Relaxed structures: Pnnm NiSb2(010) on P3121 GeO2(10-10)

3 cells of NiSb2(010) on 2 of GeO2(10-10), with [100] along [1-210]; the film is strained by −2.1% and −4.7% in the plane and +2.8% along its normal. The learned potential PET-MAD placed the film on the substrate, for up to three pairs of terminations. DFT then relaxed up to 6 Å on each side of the interface, with the rest of the substrate held and the rest of the film rigid, and the same atoms of each slab alone.

The interface (30 Ge, 12 Ni, 60 O and 24 Sb atoms), relaxed in r2SCAN+rVV10:
126
Lattice="4.9275 0 0 0 11.3015 0 0 0 46.08" pbc="T T F"
O 3.441 0.476 6.601
O 3.991 3.279 6.567
O 3.441 6.126 6.601
O 3.991 8.929 6.567
Ge 4.143 1.817 7.503
Ge 3.369 4.616 7.489
Ge 4.143 7.468 7.503
Ge 3.369 10.267 7.489
O 0.864 1.375 7.852
O 0.864 7.026 7.852
O 1.721 4.321 7.981
O 1.721 9.972 7.981
Ge 0.915 5.577 8.867
Ge 0.915 11.227 8.867
O 3.461 2.227 9.042
O 4.221 4.967 9.022
O 3.461 7.878 9.042
O 4.221 10.618 9.022
O 1.617 0.401 10.373
O 1.617 6.052 10.373
Ge 2.655 1.804 10.524
Ge 2.655 7.455 10.524
O 1.708 3.222 10.871
O 1.708 8.873 10.871
O 3.76 1.395 11.826
O 3.76 7.046 11.826
O 4.369 4.255 12.178
O 4.369 9.906 12.178
Ge 1.1 3.767 12.412
Ge 1.1 9.418 12.412
Ge 3.564 0 12.869
Ge 3.564 5.651 12.869
O 1.905 5.162 13.103
O 1.905 10.813 13.103
O 1.296 2.372 13.455
O 1.296 8.023 13.455
O 4.19 0.488 14.422
O 4.19 6.139 14.422
Ge 0.264 1.884 14.774
Ge 0.264 7.534 14.774
O 4.19 3.279 15.126
O 4.19 8.93 15.126
O 1.296 1.395 16.094
O 1.296 7.046 16.094
O 1.905 4.255 16.445
O 1.905 9.906 16.445
Ge 3.564 3.767 16.68
Ge 3.564 9.418 16.68
Ge 1.1 0 17.136
Ge 1.1 5.651 17.136
O 4.369 5.162 17.37
O 4.369 10.813 17.37
O 3.76 2.372 17.722
O 3.76 8.023 17.722
O 1.726 0.488 18.69
O 1.726 6.139 18.69
Ge 2.727 1.884 19.042
Ge 2.727 7.534 19.042
O 1.726 3.279 19.393
O 1.726 8.93 19.393
O 3.76 1.395 20.361
O 3.76 7.046 20.361
O 4.369 4.255 20.713
O 4.369 9.906 20.713
Ge 1.1 3.767 20.947
Ge 1.1 9.418 20.947
Ge 3.576 5.652 21.396
Ge 3.557 11.295 21.389
O 1.921 5.158 21.625
O 1.893 10.836 21.588
O 1.196 2.42 22.049
O 1.305 8.045 22.035
O 4.15 0.503 22.947
O 4.241 6.117 22.934
Ge 0.078 1.988 23.312
Ge 0.262 7.532 23.35
O 4.096 8.901 23.521
O 3.853 3.284 23.57
O 1.826 10.055 24.624
O 1.073 1.602 24.696
O 1.093 7.193 24.849
O 1.547 4.477 24.911
Ge 3.23 4.003 25.026
Ge 3.444 9.499 25.003
Ge 1.051 0.058 25.529
O 3.998 5.431 25.69
O 4.283 10.889 25.703
Ge 0.799 5.773 25.935
O 3.546 8.245 26.217
O 3.338 2.843 26.358
Sb 2.433 7.869 27.788
Sb 2.159 0.179 27.868
Sb 2.444 3.608 27.955
Ni 1.22 5.766 28.354
Ni 1.095 9.522 28.924
Ni 1.04 2.003 29.03
Sb 4.564 0.078 29.575
Sb 4.651 3.97 29.633
Sb 4.639 7.583 29.552
Sb 2.184 5.782 30.923
Sb 2.204 9.509 31.094
Sb 2.197 2.013 31.158
Ni 3.597 7.61 31.932
Ni 3.586 0.104 31.99
Ni 3.581 3.933 31.962
Sb 0.023 2.026 32.939
Sb 0.08 5.774 32.877
Sb 0.045 9.5 32.914
Sb 2.514 0.117 34.258
Sb 2.514 3.885 34.258
Sb 2.514 7.652 34.258
Ni 1.122 2 35.193
Ni 1.122 5.767 35.193
Ni 1.122 9.534 35.193
Sb 4.662 0.116 36.087
Sb 4.662 3.883 36.087
Sb 4.662 7.65 36.087
Sb 2.05 1.996 37.676
Sb 2.05 5.763 37.676
Sb 2.05 9.53 37.676
Ni 3.586 0.112 38.264
Ni 3.586 3.879 38.264
Ni 3.586 7.646 38.264
Sb 4.738 1.997 39.474
Sb 4.738 5.764 39.474
Sb 4.738 9.531 39.474

The strained slab of Pnnm NiSb2(010) alone (12 Ni and 24 Sb atoms), relaxed in r2SCAN+rVV10:
36
Lattice="4.9275 0 0 0 11.3015 0 0 0 25.6" pbc="T T F"
Sb 2.238 0.114 6.863
Sb 2.237 3.881 6.864
Sb 2.237 7.649 6.864
Ni 1.048 1.997 8.087
Ni 1.048 5.765 8.086
Ni 1.048 9.533 8.087
Sb 4.447 0.114 8.703
Sb 4.447 3.881 8.703
Sb 4.447 7.649 8.703
Sb 2.174 1.998 10.245
Sb 2.174 5.766 10.245
Sb 2.174 9.533 10.245
Ni 3.543 0.115 11.194
Ni 3.543 3.882 11.194
Ni 3.543 7.649 11.194
Sb 0.021 1.999 12.113
Sb 0.021 5.766 12.113
Sb 0.021 9.533 12.113
Sb 2.472 0.116 13.475
Sb 2.472 3.883 13.475
Sb 2.472 7.65 13.475
Ni 1.081 1.998 14.41
Ni 1.081 5.766 14.41
Ni 1.081 9.533 14.41
Sb 4.621 0.115 15.304
Sb 4.621 3.882 15.304
Sb 4.621 7.649 15.304
Sb 2.009 1.994 16.893
Sb 2.009 5.762 16.893
Sb 2.009 9.529 16.893
Ni 3.544 0.11 17.482
Ni 3.544 3.878 17.482
Ni 3.544 7.645 17.482
Sb 4.696 1.996 18.691
Sb 4.696 5.763 18.691
Sb 4.696 9.53 18.691

The interface (30 Ge, 12 Ni, 60 O and 24 Sb atoms), relaxed in r2SCAN+rVV10:
126
Lattice="4.9275 0 0 0 11.3015 0 0 0 48" pbc="T T F"
O 1.282 1.756 7.401
O 1.282 7.407 7.401
O 1.879 4.441 7.805
O 1.879 10.092 7.805
Ge 1.12 0.377 8.282
Ge 1.12 6.028 8.282
Ge 3.36 4.082 8.542
Ge 3.36 9.733 8.542
O 4.401 5.41 8.655
O 4.401 11.06 8.655
O 3.791 2.586 9.235
O 3.791 8.236 9.235
O 1.827 0.457 9.958
O 1.827 6.108 9.958
Ge 2.71 1.862 10.452
Ge 2.71 7.513 10.452
O 1.727 3.269 10.817
O 1.727 8.92 10.817
O 3.753 1.383 11.762
O 3.753 7.033 11.762
O 4.374 4.265 12.119
O 4.374 9.915 12.119
Ge 1.099 3.767 12.368
Ge 1.099 9.418 12.368
Ge 3.564 0 12.818
Ge 3.564 5.651 12.818
O 1.905 5.162 13.052
O 1.905 10.813 13.052
O 1.296 2.372 13.404
O 1.296 8.023 13.404
O 4.19 0.488 14.371
O 4.19 6.139 14.371
Ge 0.264 1.884 14.723
Ge 0.264 7.534 14.723
O 4.19 3.279 15.075
O 4.19 8.93 15.075
O 1.296 1.395 16.042
O 1.296 7.046 16.042
O 1.905 4.255 16.394
O 1.905 9.906 16.394
Ge 3.564 3.767 16.628
Ge 3.564 9.418 16.628
Ge 1.1 0 17.085
Ge 1.1 5.651 17.085
O 4.369 5.162 17.319
O 4.369 10.813 17.319
O 3.76 2.372 17.671
O 3.76 8.023 17.671
O 1.726 0.488 18.639
O 1.726 6.139 18.639
Ge 2.727 1.884 18.99
Ge 2.727 7.534 18.99
O 1.726 3.279 19.342
O 1.726 8.93 19.342
O 3.76 1.395 20.31
O 3.76 7.046 20.31
O 4.369 4.255 20.661
O 4.369 9.906 20.661
Ge 1.1 3.767 20.896
Ge 1.1 9.418 20.896
Ge 3.564 0 21.352
Ge 3.564 5.651 21.352
O 1.905 5.162 21.587
O 1.905 10.813 21.587
O 1.296 2.372 21.938
O 1.296 8.023 21.938
O 4.218 0.456 22.899
O 4.198 6.154 22.896
Ge 0.283 1.85 23.256
Ge 0.269 7.548 23.261
O 4.174 3.217 23.571
O 4.234 8.923 23.726
O 1.284 1.407 24.608
O 1.882 4.301 24.636
O 1.302 7.078 24.577
O 2.087 9.986 25.027
Ge 3.488 3.774 25.062
Ge 3.686 9.368 25.325
Ge 1.082 5.601 25.477
Ge 1.253 0.048 25.706
O 4.336 5.167 25.726
O 4.565 10.733 26.013
O 3.515 2.514 26.253
O 3.773 7.979 26.387
O 1.777 5.887 27.049
O 1.875 0.627 27.253
O 1.076 3.329 27.456
Ge 2.514 2.309 27.707
Ge 2.724 7.266 27.662
O 1.474 8.577 27.688
Sb 0.05 4.357 28.818
Sb 4.76 0.567 28.903
Sb 0.177 8.456 29.146
Ni 3.667 6.512 29.716
Ni 3.531 2.559 29.827
Ni 3.645 10.114 30.154
Sb 2.103 0.656 30.7
Sb 2.194 4.547 30.666
Sb 2.27 8.243 30.958
Sb 4.688 2.617 32.08
Sb 4.704 6.369 32.1
Sb 4.732 10.158 32.311
Ni 1.155 4.498 33.042
Ni 1.171 0.768 33.113
Ni 1.161 8.223 33.168
Sb 2.579 2.646 34.01
Sb 2.576 6.333 34.029
Sb 2.535 10.158 34.09
Sb 0.09 0.728 35.402
Sb 0.09 4.495 35.402
Sb 0.09 8.262 35.402
Ni 3.626 2.61 36.337
Ni 3.626 6.378 36.337
Ni 3.626 10.145 36.337
Sb 2.239 0.726 37.23
Sb 2.239 4.494 37.23
Sb 2.239 8.261 37.23
Sb 4.554 2.606 38.82
Sb 4.554 6.373 38.82
Sb 4.554 10.141 38.82
Ni 1.163 0.722 39.408
Ni 1.163 4.489 39.408
Ni 1.163 8.257 39.408
Sb 2.315 2.607 40.618
Sb 2.315 6.375 40.618
Sb 2.315 10.142 40.618
